Relaxed surfaces of NbAlB4 (P6/mmm)

Miller indices refer to the conventional cell with roughly a = 3.0 Å, c = 6.7 Å. A slab's termination, or an adsorbate's site, needn't be the most stable one. Unless it was free, the lattice is the bulk crystal's, which may come from another functional.

A (0001) slab (4 Al, 16 B and 4 Nb atoms), relaxed in PBEsol:
24
Lattice="2.9958 0 0 0 5.1889 0 0 0 28.3471" pbc="T T F"
Al 0 0 7.498
B 1.498 0.869 9.125
B 0 1.723 9.054
B 0 3.466 9.054
B 1.498 4.32 9.125
Nb 0 0 10.806
Nb 1.498 2.594 10.757
B 1.498 0.867 12.546
B 0 1.732 12.543
B 0 3.457 12.543
B 1.498 4.322 12.546
Al 0 0 14.174
Al 1.498 2.594 14.173
B 1.498 0.862 15.804
B 0 1.727 15.801
B 0 3.462 15.801
B 1.498 4.327 15.804
Nb 1.498 2.594 17.541
Nb 0 0 17.59
B 0 1.726 19.223
B 0 3.463 19.223
B 1.498 0.871 19.293
B 1.498 4.318 19.293
Al 1.498 2.594 20.849

A (0001) slab (2 Al, 8 B and 2 Nb atoms), relaxed in PBEsol with the first 6 atoms held:
12
Lattice="2.9958 0 0 -1.4979 2.5945 0 0 0 26.7164" pbc="T T F"
Nb 0 0 10.782
B 1.498 0.865 12.543
B 0 1.73 12.543
Al 0 0 14.174
B 1.498 0.865 15.804
B 0 1.73 15.804
Al 0 0 7.334
B 1.498 0.865 9.04
B 0 1.73 9.04
Nb 0 0 17.545
B 1.498 0.865 19.2
B 0 1.73 19.2
